Relaxed surfaces of MgVO2 (R-3m)

Miller indices refer to the conventional cell with roughly a = 3.0 Å, c = 14.9 Å. A slab's termination, or an adsorbate's site, needn't be the most stable one. Unless it was free, the lattice is the bulk crystal's, which may come from another functional.

A (10-14) slab (20 Mg, 40 O and 20 V atoms), relaxed in r2SCAN:
80
Lattice="6.7417 0 0 -1.5078 10.6772 0 0 0 23.1606" pbc="T T F"
O 0.023 0.006 7.254
O 1.29 2.678 7.313
O 2.64 5.345 7.254
O 3.907 8.016 7.313
V 2.07 0.683 7.363
O 4.152 1.299 7.377
Mg 6.088 1.998 7.367
V 3.319 3.292 7.438
O 5.425 3.967 7.388
Mg 0.661 4.664 7.364
V 4.687 6.021 7.363
O 0.027 6.638 7.377
Mg 1.963 7.336 7.367
V -0.805 8.631 7.438
O 1.3 9.306 7.388
Mg 3.278 10.002 7.364
Mg 5.487 3.969 9.447
O 0.733 4.66 9.415
V 2.811 5.326 9.392
Mg 1.362 9.308 9.447
O 3.35 9.999 9.415
V -1.314 10.665 9.392
O 2.232 0.627 9.474
Mg 4.179 1.298 9.457
O 6.121 1.977 9.457
V 1.411 2.624 9.509
O 3.497 3.284 9.519
O 4.849 5.965 9.474
Mg 0.054 6.637 9.457
O 1.996 7.316 9.457
V 4.028 7.963 9.509
O -0.628 8.623 9.519
O 5.525 3.984 11.517
V 0.869 4.644 11.537
O 1.4 9.323 11.517
V 3.486 9.983 11.537
Mg 2.233 0.623 11.58
O 4.174 1.302 11.569
V 6.214 1.941 11.624
O 1.558 2.602 11.644
Mg 3.542 3.293 11.58
O 2.91 5.283 11.592
Mg 4.85 5.962 11.58
O 0.049 6.641 11.569
V 2.089 7.28 11.624
O 4.175 7.94 11.644
Mg -0.583 8.631 11.58
O -1.215 10.622 11.592
O 3.586 3.301 13.641
O -0.539 8.64 13.641
O 2.234 0.62 13.687
O 6.35 1.925 13.745
Mg 1.596 2.616 13.713
V 5.672 3.961 13.651
O 0.962 4.608 13.704
Mg 2.904 5.287 13.704
O 4.851 5.959 13.687
O 2.225 7.264 13.745
Mg 4.213 7.955 13.713
V 1.547 9.3 13.651
O 3.579 9.947 13.704
Mg -1.221 10.626 13.704
V 4.272 1.259 13.768
V 0.147 6.598 13.768
V 3.764 3.293 15.723
V -0.361 8.632 15.723
V 2.396 0.564 15.797
Mg 6.422 1.922 15.796
O 1.658 2.619 15.772
O 5.793 3.908 15.848
Mg 0.995 4.588 15.793
O 2.931 5.286 15.783
V 5.013 5.903 15.797
Mg 2.297 7.261 15.796
O 4.275 7.957 15.772
O 1.668 9.246 15.848
Mg 3.612 9.926 15.793
O -1.194 10.625 15.783
O 4.443 1.24 15.906
O 0.319 6.579 15.906

A (10-17) slab (16 Mg, 32 O and 16 V atoms), relaxed in r2SCAN with the first 24 atoms held:
64
Lattice="5.9042 0 0 -1.476 7.8496 0 0 0 27.3578" pbc="T T F"
V -0.068 4.818 11.394
V 2.884 4.818 11.394
O 1.443 6.329 11.85
O 4.395 6.329 11.85
Mg 0 7.749 12.217
Mg 2.952 7.749 12.217
O 0.033 1.318 12.583
O 2.985 1.318 12.583
V 1.545 2.83 13.039
V 4.497 2.83 13.039
O 0.033 4.342 13.496
O 2.985 4.342 13.496
Mg 1.476 5.761 13.862
Mg 4.428 5.761 13.862
O -0.033 7.18 14.229
O 2.92 7.18 14.229
V -0.068 0.842 14.685
V 2.884 0.842 14.685
O 1.443 2.354 15.141
O 4.395 2.354 15.141
Mg 0 3.773 15.508
Mg 2.952 3.773 15.508
O 1.509 5.193 15.874
O 4.461 5.193 15.874
Mg -0.015 6.086 7.265
Mg 2.937 6.086 7.265
O 1.446 7.378 7.692
O 4.398 7.378 7.692
V 1.43 1.001 8.163
V 4.382 1.001 8.163
O -0.028 2.453 8.616
O 2.924 2.453 8.616
Mg 1.464 3.824 8.905
Mg 4.416 3.824 8.905
O 0.03 5.286 9.24
O 2.982 5.286 9.24
V 1.547 6.796 9.749
V 4.499 6.796 9.749
O 1.515 0.459 10.205
O 4.467 0.459 10.205
Mg -0.001 1.899 10.587
Mg 2.951 1.899 10.587
O 1.441 3.318 10.959
O 4.393 3.318 10.959
V 0.057 6.692 16.326
V 3.009 6.692 16.326
O 0.028 0.354 16.76
O 2.98 0.354 16.76
Mg 1.484 1.756 17.135
Mg 4.436 1.756 17.135
O -0.006 3.183 17.538
O 2.946 3.183 17.538
V 1.43 4.729 18.053
V 4.382 4.729 18.053
O -0.027 6.236 18.383
O 2.925 6.236 18.383
Mg 1.476 7.598 18.759
Mg 4.428 7.598 18.759
O 1.503 1.168 19.148
O 4.455 1.168 19.148
V 0.039 2.671 19.55
V 2.991 2.671 19.55
O 1.547 3.84 19.849
O 4.499 3.84 19.849
